Relaxed structures: Fm-3m NiSi2(110) on Fm-3m BaO(100)

3 cells of NiSi2(110) on 4 of BaO(100), with [001] along [001]; the film is strained by +2.6% and −3.2% in the plane and +0.3% along its normal. The learned potential PET-MAD placed the film on the substrate, for up to three pairs of terminations. DFT then relaxed up to 6 Å on each side of the interface, with the rest of the substrate held and the rest of the film rigid, and the same atoms of each slab alone.

The interface (28 Ba, 21 Ni, 28 O and 42 Si atoms), relaxed in r2SCAN+rVV10:
119
Lattice="3.9007 3.9007 0 -7.8013 7.8013 0 0 0 44.8" pbc="T T F"
Ba -0.001 3.9 6.744
Ba 3.9 3.899 6.744
Ba -3.901 7.8 6.744
Ba -0.001 7.8 6.744
O -1.955 5.843 6.882
O 1.946 5.843 6.882
O -5.856 9.743 6.882
O -1.955 9.743 6.882
O -0.007 3.905 9.416
O 3.893 3.905 9.416
O -3.908 7.806 9.416
O -0.007 7.806 9.416
Ba -1.947 1.954 9.474
Ba 1.953 1.954 9.474
Ba -5.848 5.855 9.474
Ba -1.947 5.855 9.474
Ba 0 0 12.254
O -1.95 1.95 12.254
O 1.95 1.95 12.254
Ba -3.901 3.901 12.254
Ba 0 3.901 12.254
O -5.851 5.851 12.254
O -1.95 5.851 12.254
Ba -3.901 7.801 12.254
O 0 0 15.012
Ba -1.95 1.95 15.012
Ba 1.95 1.95 15.012
O -3.901 3.901 15.012
O 0 3.901 15.012
Ba -5.851 5.851 15.012
Ba -1.95 5.851 15.012
O -3.901 7.801 15.012
Ba 0 0 17.77
O -1.95 1.95 17.77
O 1.95 1.95 17.77
Ba -3.901 3.901 17.77
Ba 0 3.901 17.77
O -5.851 5.851 17.77
O -1.95 5.851 17.77
Ba -3.901 7.801 17.77
Ba -1.94 1.942 20.545
Ba -1.952 5.854 20.517
O -3.901 3.905 20.57
O -0.001 3.903 20.59
Ba -5.86 5.861 20.557
O -7.798 7.802 20.627
O -3.9 7.802 20.596
Ba -5.848 9.75 20.56
O -1.969 1.974 23.138
O 1.959 1.962 23.097
O -1.943 5.866 23.066
O -5.83 5.833 23.162
Ba -3.899 3.899 23.255
Ba -0.021 3.924 23.31
Ba 3.894 3.905 23.345
Ba -3.879 7.781 23.332
Si -1.152 6.756 26.542
Si -0.307 2.367 26.603
Si 1.481 4.154 26.605
Si -2.913 4.995 26.553
Ni 1.226 6.52 26.625
Si -5.541 7.606 26.599
Ni -1.391 9.137 26.605
Si -3.759 9.388 26.601
Ni 3.821 3.927 26.735
Si -4.338 6.168 28.446
Si -2.322 8.184 28.446
Si 0.885 0.992 28.515
Si 2.855 2.962 28.515
Si -1.738 3.575 28.454
Si 0.271 5.584 28.454
Ni 0.562 3.284 28.625
Ni -2.032 5.88 28.59
Ni -4.624 8.47 28.622
Si -0.4 2.319 30.444
Ni 3.82 3.927 30.44
Si 1.528 4.247 30.444
Si -2.984 4.926 30.43
Ni 1.213 6.535 30.419
Si -1.079 6.832 30.429
Si -5.589 7.509 30.443
Ni -1.375 9.123 30.416
Si -3.662 9.435 30.442
Si 0.874 0.981 32.329
Si 2.865 2.973 32.328
Ni 0.57 3.278 32.327
Si -1.726 3.582 32.329
Si 0.265 5.574 32.328
Ni -2.031 5.878 32.327
Si -4.327 6.182 32.329
Si -2.336 8.174 32.328
Ni -4.631 8.479 32.327
Si -0.399 2.308 34.208
Ni 3.819 3.928 34.211
Si 1.536 4.244 34.208
Si -3 4.909 34.208
Ni 1.219 6.528 34.211
Si -1.064 6.845 34.208
Si -5.6 7.509 34.208
Ni -1.381 9.128 34.211
Si -3.664 9.445 34.208
Ni 0.569 3.276 36.004
Ni -2.032 5.877 36.004
Ni -4.632 8.477 36.004
Si 0.879 0.985 36.161
Si 2.858 2.965 36.159
Si -1.721 3.586 36.161
Si 0.258 5.565 36.159
Si -4.322 6.186 36.161
Si -2.343 8.166 36.159
Ni 3.816 3.926 37.95
Ni 1.216 6.527 37.95
Ni -1.385 9.127 37.95
Si -0.32 2.386 38.056
Si 1.456 4.161 38.06
Si -2.921 4.986 38.056
Si -1.144 6.761 38.06
Si -5.521 7.587 38.056
Si -3.745 9.361 38.06

The strained slab of Fm-3m NiSi2(110) alone (21 Ni and 42 Si atoms), relaxed in r2SCAN+rVV10:
63
Lattice="3.9007 3.9007 0 -7.8013 7.8013 0 0 0 25.6" pbc="T T F"
Si -0.317 2.394 7.058
Si 1.451 4.161 7.058
Si -2.917 4.995 7.058
Si -1.15 6.762 7.058
Si -5.517 7.595 7.058
Si -3.75 9.362 7.057
Ni 3.818 3.928 7.152
Ni 1.217 6.529 7.153
Ni -1.383 9.129 7.153
Si 0.874 0.985 8.952
Si 2.861 2.971 8.952
Si -1.726 3.585 8.952
Si 0.261 5.572 8.953
Si -4.326 6.186 8.952
Si -2.34 8.172 8.953
Ni 0.568 3.278 9.095
Ni -2.033 5.879 9.095
Ni -4.633 8.479 9.095
Si -0.393 2.317 10.916
Ni 3.819 3.929 10.899
Si 1.529 4.24 10.916
Si -2.994 4.917 10.916
Ni 1.218 6.529 10.899
Si -1.071 6.84 10.916
Si -5.595 7.518 10.916
Ni -1.382 9.13 10.899
Si -3.671 9.441 10.915
Si 0.872 0.982 12.803
Si 2.864 2.974 12.801
Ni 0.568 3.279 12.801
Si -1.728 3.583 12.803
Si 0.263 5.575 12.801
Ni -2.033 5.879 12.801
Si -4.329 6.183 12.803
Si -2.337 8.175 12.801
Ni -4.633 8.48 12.801
Si -0.401 2.309 14.682
Ni 3.818 3.928 14.685
Si 1.535 4.245 14.682
Si -3.001 4.91 14.682
Ni 1.218 6.529 14.685
Si -1.066 6.846 14.682
Si -5.601 7.51 14.682
Ni -1.383 9.129 14.685
Si -3.666 9.446 14.682
Ni 0.567 3.277 16.478
Ni -2.033 5.878 16.478
Ni -4.634 8.478 16.478
Si 0.878 0.986 16.635
Si 2.857 2.966 16.633
Si -1.723 3.587 16.635
Si 0.256 5.566 16.633
Si -4.323 6.187 16.635
Si -2.344 8.167 16.633
Ni 3.815 3.927 18.424
Ni 1.214 6.527 18.424
Ni -1.386 9.128 18.424
Si -0.322 2.387 18.53
Si 1.455 4.161 18.534
Si -2.922 4.987 18.53
Si -1.146 6.762 18.534
Si -5.523 7.587 18.53
Si -3.746 9.362 18.534
